Relaxed structures from a DFT study of a Si vacancy near the interface of SiO2 on the polar faces of 4H-SiC

They can include metastable forms and reference structures, such as a clean host or a free molecule. Learned potentials proposed many of the starting structures, and made any amorphous part.

A periodic cell (C91H8O63Si119, charge -2), relaxed in r2SCAN:
281
Lattice="11.0972 0 0 -0.4268 11.089 0 -0.8096 0.6209 25.9901" pbc="T T T"
C 4.056 4.623 0.502
C 4.926 1.621 0.638
C 3.164 7.611 0.621
C 10.844 0.098 0.748
C 7.954 1.029 0.726
C 1.88 2.367 0.747
C 0.966 5.287 0.719
C 6.151 6.85 0.694
C 8.269 9.015 0.69
C 2.311 10.545 0.746
C 10.008 3.037 0.771
C 7.025 3.876 0.768
C 9.177 6.053 0.8
C 0.176 8.275 0.791
C 5.297 9.802 0.769
Si 3.619 2.884 1.231
Si 2.746 5.839 1.171
Si 6.589 2.161 1.345
Si 5.732 5.116 1.295
Si 7.848 7.308 1.347
Si 4.87 8.072 1.331
Si 1.887 8.804 1.34
Si 7.025 10.307 1.267
Si 1.453 0.646 1.373
Si 0.599 3.564 1.378
Si 8.731 4.304 1.382
Si -0.233 6.571 1.429
Si 9.976 9.486 1.371
Si 4.027 11.028 1.357
Si 9.626 1.351 1.487
C 2.74 5.829 3.117
C 1.458 0.652 3.247
C 6.584 2.136 3.225
C 3.61 2.883 3.151
C 0.609 3.594 3.249
C 8.726 4.341 3.249
C 5.718 5.098 3.186
C 7.866 7.304 3.223
C 4.867 8.058 3.208
C 1.894 8.79 3.222
C 9.99 9.506 3.247
C 7.024 10.296 3.18
C 4.024 11.02 3.229
C 9.592 1.372 3.316
C -0.232 6.557 3.277
Si 5.299 3.372 3.842
Si 2.331 4.111 3.821
Si 4.437 6.327 3.826
Si 6.581 8.555 3.838
Si 6.16 0.412 3.859
Si 3.174 1.163 3.855
Si 0.2 1.879 3.916
Si 8.289 2.617 3.887
Si 10.436 4.829 3.889
Si 7.428 5.58 3.854
Si 1.485 7.057 3.854
Si 9.571 7.789 3.888
Si 3.595 9.291 3.867
Si 0.607 10.011 3.881
Si 8.716 10.735 3.896
C 6.157 0.398 5.742
C 3.17 1.158 5.749
C 5.299 3.366 5.732
C 2.332 4.112 5.723
C 7.429 5.58 5.737
C 4.439 6.328 5.72
C 1.477 7.058 5.742
C 6.576 8.548 5.728
C 0.188 1.881 5.78
C 8.285 2.616 5.757
C 10.432 4.835 5.757
C 9.569 7.792 5.762
C 3.592 9.288 5.752
C 0.606 10.013 5.769
C 8.71 10.737 5.768
Si 1.467 0.654 6.409
Si 9.566 1.378 6.387
Si 6.571 2.121 6.375
Si 3.599 2.879 6.392
Si 0.629 3.613 6.382
Si 8.717 4.347 6.375
Si 5.715 5.097 6.37
Si 2.748 5.831 6.394
Si -0.234 6.563 6.381
Si 7.849 7.311 6.374
Si 4.869 8.051 6.381
Si 1.892 8.782 6.401
Si 9.993 9.514 6.41
Si 7.002 10.26 6.404
Si 4.022 11.011 6.395
C 9.564 1.373 8.244
C 6.564 2.11 8.239
C 0.633 3.612 8.244
C 8.722 4.344 8.236
C 5.711 5.099 8.24
C -0.237 6.569 8.245
C 7.841 7.317 8.238
C 1.461 0.656 8.287
C 3.598 2.874 8.277
C 2.741 5.831 8.278
C 4.869 8.05 8.262
C 1.889 8.782 8.279
C 9.989 9.516 8.286
C 6.999 10.263 8.283
C 4.015 11.01 8.276
Si 10.031 3.087 8.85
Si 6.982 3.839 8.834
Si 7.858 0.906 8.918
Si 4.868 1.642 8.945
Si 1.896 2.389 8.936
Si 4.015 4.599 8.938
Si 1.03 5.332 8.924
Si 9.137 6.102 8.851
Si 6.144 6.82 8.914
Si 3.175 7.554 8.946
Si 0.179 8.284 8.921
Si 8.272 9.022 8.935
Si 5.287 9.772 8.932
Si 2.313 10.509 8.926
Si -0.683 11.246 8.92
C 10.052 3.064 10.693
C 6.979 3.827 10.66
C 9.121 6.105 10.696
C 7.861 0.911 10.803
C 1.896 2.394 10.833
C 4.016 4.604 10.824
C 1.021 5.33 10.8
C 6.137 6.819 10.797
C 3.182 7.566 10.835
C 0.17 8.277 10.801
C 8.26 9.012 10.83
C 5.279 9.776 10.808
C 2.304 10.514 10.802
C -0.689 11.245 10.802
C 4.865 1.645 10.857
Si 8.723 4.32 11.097
Si 1.45 0.66 11.422
Si 5.748 5.079 11.415
Si -0.289 6.535 11.42
Si 1.88 8.783 11.439
Si 9.981 9.512 11.424
Si 9.566 1.401 11.454
Si 6.594 2.157 11.459
Si 3.594 2.903 11.516
Si 0.596 3.615 11.472
Si 2.747 5.844 11.517
Si 7.821 7.267 11.475
Si 4.898 8.048 11.533
Si 6.974 10.264 11.463
Si 4.004 10.994 11.481
C 8.804 4.235 12.809
C 5.965 4.925 13.189
C 1.445 0.657 13.278
C 2.622 5.843 13.308
C -0.357 6.519 13.308
C 1.847 8.792 13.306
C 9.965 9.513 13.291
C 6.971 10.389 13.281
C 9.577 1.401 13.419
C 6.6 2.159 13.386
C 0.572 3.591 13.428
C 7.832 7.132 13.395
C 4.969 8.231 13.394
C 3.974 11 13.391
C 3.574 2.923 13.464
Si 7.669 5.282 13.771
Si 6.129 0.406 13.95
Si 8.359 2.805 13.868
Si 10.212 4.741 13.852
Si 1.388 7.035 13.874
Si 9.514 7.763 13.887
Si 0.58 10.018 13.902
Si 8.663 10.736 13.92
Si 3.135 1.162 13.956
Si 0.199 1.857 13.989
Si 5.333 3.452 13.965
Si 2.267 4.246 14.023
Si 3.544 9.22 14.021
Si 6.343 7.662 14.455
C 8.738 4.303 15.134
H 1.164 7.153 15.312
O 5.801 6.416 15.464
O 9.495 7.942 15.521
O 6.037 0.452 15.58
O 2.93 1.043 15.596
O 5.548 3.722 15.592
O 0.648 10.207 15.558
O 8.698 10.532 15.568
O 0.386 1.647 15.665
O 2.06 4.467 15.68
O 6.95 8.591 15.706
O 3.332 9.07 15.664
Si 8.454 9.028 16.14
Si 1.508 0.554 16.214
H 8.705 4.342 16.22
Si 5.53 5.138 16.393
Si 2.541 5.279 16.99
O 2.379 6.888 17.009
Si 6.224 0.769 17.122
H 10.376 1.683 17.068
Si 3.075 8.341 17.084
O 4.118 5.068 17.192
O 7.433 1.824 17.336
O 4.88 1.46 17.737
O 6.519 5.221 17.687
O 8.774 9.005 17.717
O 1.632 0.457 17.83
O 4.545 8.208 17.756
O 10.003 1.502 17.947
O 6.094 10.445 17.884
O 2.134 9.177 18.11
O 1.767 4.702 18.304
Si 8.614 2.159 18.382
O 8.798 3.769 18.573
Si 5.582 9.089 18.608
O 8.959 6.51 18.726
Si 8.398 8.022 18.929
Si 1.49 10.393 18.949
O 6.783 8.095 19.047
Si 4.59 2.227 19.127
Si 5.953 5.049 19.214
O 3.032 2.619 19.274
O 5.478 3.521 19.388
Si 8.722 5.098 19.499
Si 1.983 3.787 19.613
H 4.917 5.984 19.638
O 0.087 10.059 19.68
O 8.166 1.455 19.781
O 4.835 9.565 19.957
O 0.578 3.127 20.1
O 7.256 5.207 20.181
O 2.515 10.752 20.186
O 5.023 1.189 20.285
O 9.05 8.618 20.278
O 9.828 4.93 20.667
Si 4.081 10.797 20.651
Si -0.997 9.711 20.82
O 2.516 4.682 20.895
Si -0.464 3.647 21.239
Si 8.701 1.195 21.271
O 9.266 11 21.339
O 9.602 2.492 21.673
O 1.071 6.708 21.749
O -0.231 9.025 22.08
O 7.39 0.989 22.233
Si 1.693 5.263 22.167
O 4.561 10.692 22.203
O 0.463 4.216 22.468
Si 0.196 7.633 22.749
Si 5.651 11.549 23.057
O 9.97 6.783 23.191
O 2.542 5.537 23.519
O 5.23 1.579 23.831
O 1.132 7.908 24.049
O 8.836 4.447 24.087
O 4.084 3.692 24.215
O 9.754 2.015 24.298
O 5.087 5.976 24.313
O 3.93 8.164 24.264
O 6.667 8.243 24.273
O 2.384 10.1 24.325
O 8.714 10.355 24.327
O 6.174 10.658 24.288
O -0.001 11.232 24.321
O 2.627 1.563 24.354
Si 9.59 5.866 24.461
Si 3.679 5.172 24.615
Si 4.073 2.196 24.747
Si 5.317 7.502 24.821
Si 2.435 8.545 24.766
Si 7.313 9.664 24.83
Si 1.498 11.304 24.898
Si 9.63 11.613 24.877
Si 8.796 3.109 25.036
O 7.441 2.132 25.316
O -0.096 5.654 25.276
O 8.542 6.75 25.338
H 0.989 3 25.642
H 6.246 4.484 25.664
H -0.653 8.849 25.686
H 4.456 10.433 25.667

A periodic cell (C91H8O63Si119, charge -4), relaxed in r2SCAN:
281
Lattice="11.0972 0 0 -0.4268 11.089 0 -0.8096 0.6209 25.9901" pbc="T T T"
C 4.062 4.614 0.49
C 4.938 1.607 0.614
C 3.172 7.612 0.63
C 7.954 1.031 0.721
C 1.879 2.365 0.74
C 0.966 5.285 0.715
C 6.153 6.847 0.694
C 8.267 9.017 0.685
C 2.313 10.545 0.742
C 10.845 0.096 0.752
C 10.004 3.039 0.77
C 7.026 3.875 0.77
C 9.177 6.053 0.801
C 0.176 8.274 0.789
C 5.3 9.797 0.765
Si 3.624 2.874 1.216
Si 2.75 5.835 1.164
Si 6.588 2.159 1.343
Si 5.732 5.114 1.295
Si 7.847 7.31 1.346
Si 4.874 8.07 1.335
Si 1.889 8.803 1.34
Si 7.026 10.308 1.264
Si 1.453 0.645 1.372
Si 0.598 3.563 1.375
Si 8.729 4.304 1.386
Si -0.233 6.57 1.428
Si 9.974 9.485 1.371
Si 4.03 11.025 1.351
Si 9.625 1.351 1.484
C 3.608 2.878 3.139
C 2.738 5.825 3.109
C 1.455 0.652 3.244
C 6.579 2.135 3.22
C 0.604 3.592 3.244
C 8.722 4.341 3.249
C 5.714 5.096 3.183
C 7.863 7.305 3.22
C 4.866 8.057 3.207
C 1.89 8.791 3.218
C 9.985 9.505 3.244
C 7.021 10.298 3.176
C 4.022 11.019 3.223
C 9.588 1.372 3.312
C -0.235 6.556 3.273
Si 5.293 3.37 3.841
Si 2.327 4.106 3.817
Si 4.433 6.325 3.826
Si 6.578 8.556 3.841
Si 6.156 0.412 3.862
Si 3.17 1.161 3.856
Si 0.195 1.879 3.919
Si 8.283 2.616 3.889
Si 10.432 4.828 3.892
Si 7.424 5.58 3.857
Si 1.482 7.056 3.851
Si 9.567 7.789 3.891
Si 3.591 9.291 3.867
Si 0.602 10.011 3.882
Si 8.711 10.735 3.899
C 6.148 0.399 5.74
C 3.161 1.156 5.745
C 5.29 3.364 5.726
C 2.321 4.107 5.715
C 7.421 5.58 5.732
C 4.43 6.328 5.714
C 1.472 7.058 5.732
C 6.569 8.55 5.725
C 3.583 9.289 5.746
C 0.18 1.882 5.78
C 8.276 2.613 5.754
C 10.423 4.834 5.756
C 9.563 7.792 5.759
C 0.596 10.015 5.761
C 8.702 10.738 5.766
Si 1.456 0.653 6.417
Si 9.557 1.378 6.397
Si 6.562 2.121 6.384
Si 3.589 2.876 6.395
Si 0.618 3.614 6.392
Si 8.706 4.344 6.381
Si 5.706 5.096 6.369
Si 2.738 5.826 6.389
Si -0.238 6.564 6.385
Si 7.842 7.312 6.38
Si 4.861 8.052 6.385
Si 1.881 8.784 6.4
Si 9.985 9.516 6.417
Si 6.993 10.261 6.412
Si 4.013 11.01 6.402
C 9.553 1.374 8.246
C 6.551 2.113 8.242
C 8.704 4.339 8.231
C 5.696 5.098 8.228
C -0.239 6.57 8.239
C 7.834 7.318 8.232
C 1.447 0.656 8.289
C 3.582 2.871 8.274
C 0.617 3.616 8.253
C 2.725 5.823 8.263
C 4.853 8.051 8.253
C 1.869 8.787 8.266
C 9.977 9.52 8.281
C 6.987 10.266 8.278
C 4.003 11.007 8.275
Si 6.964 3.845 8.845
Si 9.135 6.097 8.848
Si 7.847 0.907 8.936
Si 1.878 2.387 8.944
Si 10.011 3.087 8.869
Si 4.002 4.598 8.93
Si 1.019 5.337 8.939
Si 6.133 6.821 8.914
Si 3.147 7.551 8.929
Si 0.161 8.287 8.932
Si 8.259 9.03 8.947
Si 5.281 9.77 8.95
Si 2.301 10.507 8.934
Si -0.7 11.247 8.938
Si 4.854 1.638 8.952
C 10.026 3.067 10.711
C 6.951 3.841 10.673
C 9.127 6.098 10.664
C 7.845 0.915 10.8
C 1.872 2.392 10.833
C 3.998 4.598 10.814
C 1.008 5.332 10.834
C 6.121 6.82 10.771
C 3.135 7.553 10.784
C 0.143 8.282 10.805
C 8.249 9.028 10.813
C 5.271 9.775 10.814
C 2.288 10.509 10.803
C -0.71 11.25 10.815
C 4.847 1.641 10.853
Si 8.704 4.34 11.112
Si 1.431 0.652 11.434
Si 5.738 5.097 11.398
Si 1.854 8.774 11.445
Si 9.535 1.4 11.498
Si 6.584 2.154 11.459
Si 3.572 2.89 11.51
Si 0.567 3.609 11.485
Si 2.728 5.846 11.481
Si -0.319 6.55 11.455
Si 7.821 7.287 11.484
Si 4.861 8.052 11.524
Si 9.947 9.515 11.456
Si 6.973 10.257 11.535
Si 3.999 10.978 11.493
C 8.719 4.272 12.823
C 1.432 0.656 13.283
C 5.778 5.076 13.25
C 7.92 7.139 13.252
C 4.731 8.02 13.299
C 1.808 8.796 13.308
C 9.939 9.533 13.315
C 6.99 10.412 13.302
C 6.572 2.2 13.36
C 0.536 3.608 13.432
C 2.747 5.828 13.37
C -0.323 6.536 13.359
C 3.984 10.976 13.384
C 9.56 1.424 13.473
C 3.548 2.904 13.455
Si 7.618 5.443 13.756
Si 6.164 0.411 13.932
Si 3.142 1.12 13.948
Si 8.319 2.85 13.884
Si 5.322 3.424 13.933
Si 10.149 4.785 13.861
Si 4.563 6.365 13.89
Si 1.39 7.058 13.911
Si 9.427 7.791 13.902
Si 0.543 10.011 13.902
Si 0.182 1.856 14.008
Si 2.225 4.187 14.039
Si 3.56 9.169 13.984
Si 8.604 10.723 13.969
C 8.678 4.382 15.137
H 1.266 7.13 15.366
O 4.777 6.157 15.539
O 9.281 7.935 15.536
O 6.02 0.59 15.554
O 2.948 1.011 15.587
O 5.492 3.62 15.572
O 3.312 8.953 15.627
O 0.633 10.196 15.555
O 8.632 10.503 15.621
O 0.423 1.644 15.68
O 2.027 4.45 15.684
Si 1.533 0.519 16.215
H 8.659 4.437 16.223
Si 8.437 9.058 16.373
Si 5.213 4.923 16.483
O 6.913 8.694 16.721
H 10.404 1.659 17.025
Si 6.257 0.93 17.087
Si 2.464 5.139 17.087
O 2.515 6.746 17.116
Si 3.2 8.24 17.081
O 7.472 2.003 17.281
O 3.939 4.574 17.437
O 6.335 5.246 17.614
O 4.925 1.664 17.705
O 4.667 8.179 17.706
O 9.213 9.044 17.833
O 1.276 11.485 17.822
O 10.035 1.512 17.914
O 6.18 10.7 17.905
O 2.171 9.069 18.05
Si 5.986 9.059 18.183
Si 8.664 2.211 18.337
O 1.569 4.582 18.337
O 8.893 3.814 18.532
O 9.155 6.504 18.712
Si 1.633 10.314 18.913
Si 8.65 8.043 18.967
O 7.059 8.178 19.134
Si 4.645 2.276 19.167
Si 5.956 5.105 19.212
O 3.065 2.604 19.378
O 5.501 3.585 19.53
Si 8.81 5.124 19.468
Si 1.949 3.717 19.653
H 4.956 6.066 19.669
O 5.122 9.539 19.691
O 8.23 1.527 19.756
O 0.272 10.069 19.768
O 7.321 5.28 20.079
O 2.735 10.66 20.063
O 5.143 1.167 20.227
O 0.587 3.02 20.208
O 9.327 8.493 20.376
Si 4.341 10.678 20.429
O 9.839 4.885 20.704
O 2.465 4.691 20.889
Si -0.852 9.715 20.851
Si 8.739 1.174 21.231
Si -0.467 3.608 21.293
O 9.313 10.982 21.271
O 9.609 2.456 21.745
O 1.072 6.723 21.786
O 4.715 10.568 22.047
O 7.442 0.955 22.21
Si 1.673 5.263 22.175
O -0.127 9.111 22.195
O 0.45 4.223 22.517
Si 0.216 7.664 22.784
Si 5.672 11.485 22.96
O 9.974 6.824 23.211
O 2.559 5.499 23.517
O 5.184 1.492 23.729
O 8.829 4.459 24.086
O 1.151 7.867 24.104
O 4.161 3.677 24.217
O 9.75 2.025 24.325
O 5.097 5.979 24.31
O 3.939 8.171 24.273
O 6.675 8.24 24.279
O 2.378 10.098 24.325
O 8.721 10.358 24.332
O 6.18 10.662 24.263
O -0.001 11.252 24.326
O 2.625 1.574 24.354
Si 9.591 5.876 24.455
Si 3.703 5.149 24.603
Si 4.104 2.163 24.702
Si 5.323 7.503 24.821
Si 2.447 8.547 24.779
Si 7.311 9.673 24.82
Si 1.5 11.311 24.892
Si 9.629 11.619 24.882
Si 8.781 3.121 25.035
O 7.413 2.155 25.308
O -0.102 5.64 25.276
O 8.543 6.751 25.342
H 0.982 2.995 25.636
H 6.247 4.484 25.666
H -0.654 8.85 25.685
H 4.465 10.429 25.662

A periodic cell (C91H8O63Si119, charge -3, net moment 1 μB), relaxed in r2SCAN:
281
Lattice="11.0972 0 0 -0.4268 11.089 0 -0.8096 0.6209 25.9901" pbc="T T T"
C 4.062 4.614 0.491
C 4.938 1.608 0.616
C 3.172 7.613 0.631
C 7.954 1.032 0.722
C 1.879 2.366 0.742
C 0.967 5.286 0.715
C 6.154 6.848 0.695
C 8.268 9.017 0.686
C 2.313 10.546 0.743
C 10.845 0.097 0.753
C 10.004 3.039 0.771
C 7.027 3.876 0.771
C 9.178 6.053 0.803
C 0.177 8.275 0.791
C 5.301 9.798 0.766
Si 3.625 2.875 1.214
Si 2.751 5.836 1.161
Si 6.589 2.159 1.341
Si 5.733 5.115 1.292
Si 7.848 7.31 1.344
Si 4.875 8.071 1.333
Si 1.89 8.804 1.337
Si 7.027 10.308 1.261
Si 4.03 11.026 1.348
Si 1.453 0.646 1.37
Si 0.598 3.564 1.373
Si 8.73 4.305 1.385
Si -0.232 6.571 1.427
Si 9.975 9.486 1.369
Si 9.626 1.352 1.483
C 3.609 2.879 3.141
C 2.738 5.826 3.111
C 1.455 0.653 3.245
C 6.58 2.136 3.222
C 0.605 3.593 3.247
C 5.715 5.097 3.184
C 7.864 7.305 3.222
C 4.867 8.058 3.208
C 1.891 8.791 3.22
C 9.986 9.506 3.245
C 7.021 10.298 3.177
C 4.022 11.02 3.224
C 9.588 1.373 3.314
C 8.723 4.342 3.251
C -0.234 6.557 3.275
Si 5.294 3.37 3.838
Si 2.328 4.107 3.815
Si 4.434 6.326 3.822
Si 1.483 7.057 3.848
Si 6.579 8.557 3.837
Si 6.156 0.413 3.858
Si 3.171 1.162 3.852
Si 0.196 1.88 3.917
Si 8.284 2.617 3.887
Si 10.432 4.829 3.889
Si 7.424 5.58 3.853
Si 9.568 7.79 3.887
Si 3.592 9.293 3.863
Si 0.603 10.012 3.878
Si 8.712 10.736 3.896
C 6.148 0.401 5.741
C 3.162 1.157 5.747
C 5.29 3.365 5.728
C 2.322 4.108 5.718
C 7.422 5.581 5.734
C 4.431 6.328 5.715
C 1.472 7.059 5.735
C 6.57 8.551 5.725
C 3.584 9.29 5.747
C 0.181 1.883 5.783
C 8.277 2.615 5.757
C 10.424 4.835 5.759
C 9.565 7.793 5.761
C 0.598 10.017 5.763
C 8.703 10.74 5.767
Si 1.458 0.654 6.412
Si 9.559 1.38 6.393
Si 6.563 2.122 6.38
Si 3.59 2.877 6.391
Si 0.619 3.614 6.389
Si 8.707 4.345 6.377
Si 5.706 5.096 6.363
Si 2.739 5.827 6.386
Si -0.237 6.565 6.38
Si 7.843 7.314 6.371
Si 4.861 8.054 6.378
Si 1.882 8.786 6.395
Si 9.987 9.518 6.41
Si 6.993 10.263 6.405
Si 4.015 11.011 6.397
C 9.554 1.376 8.249
C 6.552 2.115 8.244
C 8.706 4.342 8.237
C 5.696 5.097 8.228
C -0.24 6.571 8.242
C 7.834 7.321 8.231
C 1.449 0.657 8.29
C 3.583 2.872 8.277
C 0.617 3.616 8.257
C 2.726 5.824 8.266
C 4.853 8.052 8.252
C 1.871 8.787 8.267
C 9.98 9.522 8.28
C 6.987 10.268 8.277
C 4.006 11.007 8.277
Si 6.963 3.845 8.841
Si 9.134 6.101 8.838
Si 7.847 0.908 8.931
Si 4.855 1.638 8.949
Si 1.88 2.388 8.94
Si 10.011 3.089 8.867
Si 4.002 4.597 8.927
Si 1.02 5.337 8.934
Si 6.129 6.82 8.897
Si 3.149 7.552 8.923
Si 0.164 8.289 8.925
Si 8.263 9.036 8.931
Si 5.283 9.771 8.944
Si 2.304 10.508 8.93
Si -0.697 11.249 8.932
C 10.022 3.074 10.716
C 6.951 3.839 10.676
C 9.126 6.103 10.668
C 7.847 0.913 10.801
C 1.872 2.394 10.835
C 3.998 4.598 10.819
C 1.006 5.334 10.836
C 6.119 6.815 10.762
C 3.139 7.552 10.786
C 0.147 8.284 10.805
C 8.255 9.031 10.806
C 5.277 9.771 10.816
C 2.293 10.51 10.804
C -0.706 11.253 10.816
C 4.848 1.639 10.856
Si 8.699 4.34 11.111
Si 1.437 0.653 11.431
Si 5.736 5.089 11.394
Si -0.312 6.556 11.445
Si 7.817 7.292 11.404
Si 1.861 8.777 11.44
Si 9.957 9.521 11.448
Si 9.539 1.401 11.492
Si 6.582 2.148 11.457
Si 3.571 2.887 11.51
Si 0.567 3.61 11.484
Si 2.727 5.845 11.478
Si 4.862 8.048 11.512
Si 6.979 10.261 11.529
Si 4.004 10.976 11.493
C 8.718 4.292 12.829
C 7.96 7.101 13.216
C 1.442 0.658 13.28
C 5.771 5.065 13.255
C 4.763 7.998 13.3
C 1.824 8.791 13.305
C 9.955 9.543 13.316
C 7.011 10.388 13.307
C 6.578 2.188 13.361
C 0.534 3.611 13.434
C 2.734 5.829 13.372
C -0.348 6.541 13.357
C 3.996 10.966 13.389
C 9.566 1.432 13.468
C 3.549 2.901 13.458
Si 7.587 5.391 13.794
Si 6.175 0.395 13.944
Si 8.32 2.84 13.884
Si 5.319 3.405 13.943
Si 10.15 4.781 13.871
Si 4.549 6.346 13.9
Si 1.386 7.065 13.916
Si 9.462 7.831 13.923
Si 0.567 10.019 13.904
Si 3.15 1.115 13.955
Si 0.192 1.856 14.012
Si 2.222 4.183 14.049
Si 3.579 9.163 13.994
Si 8.618 10.736 13.976
C 8.666 4.372 15.147
H 1.244 7.136 15.37
O 4.777 6.144 15.54
O 9.224 7.946 15.53
O 6.032 0.58 15.56
O 2.953 1.006 15.59
O 5.499 3.615 15.575
O 3.319 8.937 15.624
O 0.642 10.195 15.553
O 8.643 10.521 15.625
O 0.43 1.642 15.677
O 2.014 4.451 15.685
Si 1.538 0.518 16.225
H 8.634 4.419 16.231
Si 8.414 9.087 16.392
Si 5.205 4.911 16.496
O 6.89 8.722 16.712
H 10.406 1.667 17.038
Si 6.26 0.934 17.097
Si 2.452 5.133 17.096
O 2.509 6.742 17.105
Si 3.195 8.234 17.088
O 7.481 2.001 17.275
O 3.925 4.562 17.433
O 6.328 5.241 17.618
O 4.927 1.676 17.699
O 4.662 8.173 17.707
O 9.203 9.047 17.834
O 1.276 11.484 17.827
O 10.036 1.51 17.922
O 6.173 10.707 17.921
O 2.163 9.07 18.042
Si 5.968 9.066 18.2
Si 8.665 2.215 18.344
O 1.557 4.578 18.341
O 8.893 3.821 18.518
O 9.151 6.507 18.707
Si 1.626 10.309 18.92
Si 8.643 8.043 18.974
O 7.051 8.175 19.122
Si 4.639 2.277 19.168
Si 5.957 5.103 19.223
O 3.059 2.603 19.37
O 5.495 3.585 19.532
Si 8.814 5.125 19.467
Si 1.942 3.712 19.66
H 4.957 6.068 19.672
O 5.109 9.532 19.692
O 8.225 1.535 19.759
O 0.261 10.062 19.762
O 7.325 5.278 20.079
O 2.728 10.65 20.067
O 5.135 1.16 20.218
O 0.583 3.012 20.212
O 9.314 8.499 20.378
Si 4.333 10.675 20.437
O 9.846 4.885 20.696
O 2.462 4.69 20.889
Si -0.859 9.717 20.857
Si 8.734 1.178 21.236
Si -0.468 3.608 21.299
O 9.311 10.988 21.269
O 9.601 2.462 21.748
O 1.072 6.724 21.785
O 4.714 10.567 22.048
O 7.437 0.955 22.209
Si 1.673 5.265 22.177
O -0.13 9.111 22.194
O 0.449 4.226 22.519
Si 0.216 7.664 22.785
Si 5.671 11.484 22.965
O 9.975 6.823 23.211
O 2.561 5.501 23.516
O 5.181 1.491 23.73
O 8.828 4.46 24.088
O 1.151 7.87 24.104
O 4.162 3.678 24.218
O 9.75 2.026 24.325
O 5.099 5.979 24.312
O 3.941 8.172 24.273
O 6.677 8.239 24.28
O 2.382 10.099 24.326
O 8.722 10.358 24.333
O 6.18 10.66 24.266
O -0.001 11.251 24.326
O 2.622 1.577 24.357
Si 9.592 5.877 24.455
Si 3.704 5.15 24.601
Si 4.102 2.164 24.702
Si 5.325 7.503 24.819
Si 2.448 8.548 24.777
Si 7.312 9.672 24.819
Si 1.5 11.311 24.891
Si 9.629 11.619 24.881
Si 8.781 3.121 25.034
O 7.413 2.155 25.309
O -0.101 5.64 25.278
O 8.546 6.754 25.344
H 0.983 2.996 25.637
H 6.248 4.485 25.667
H -0.654 8.849 25.686
H 4.465 10.43 25.663
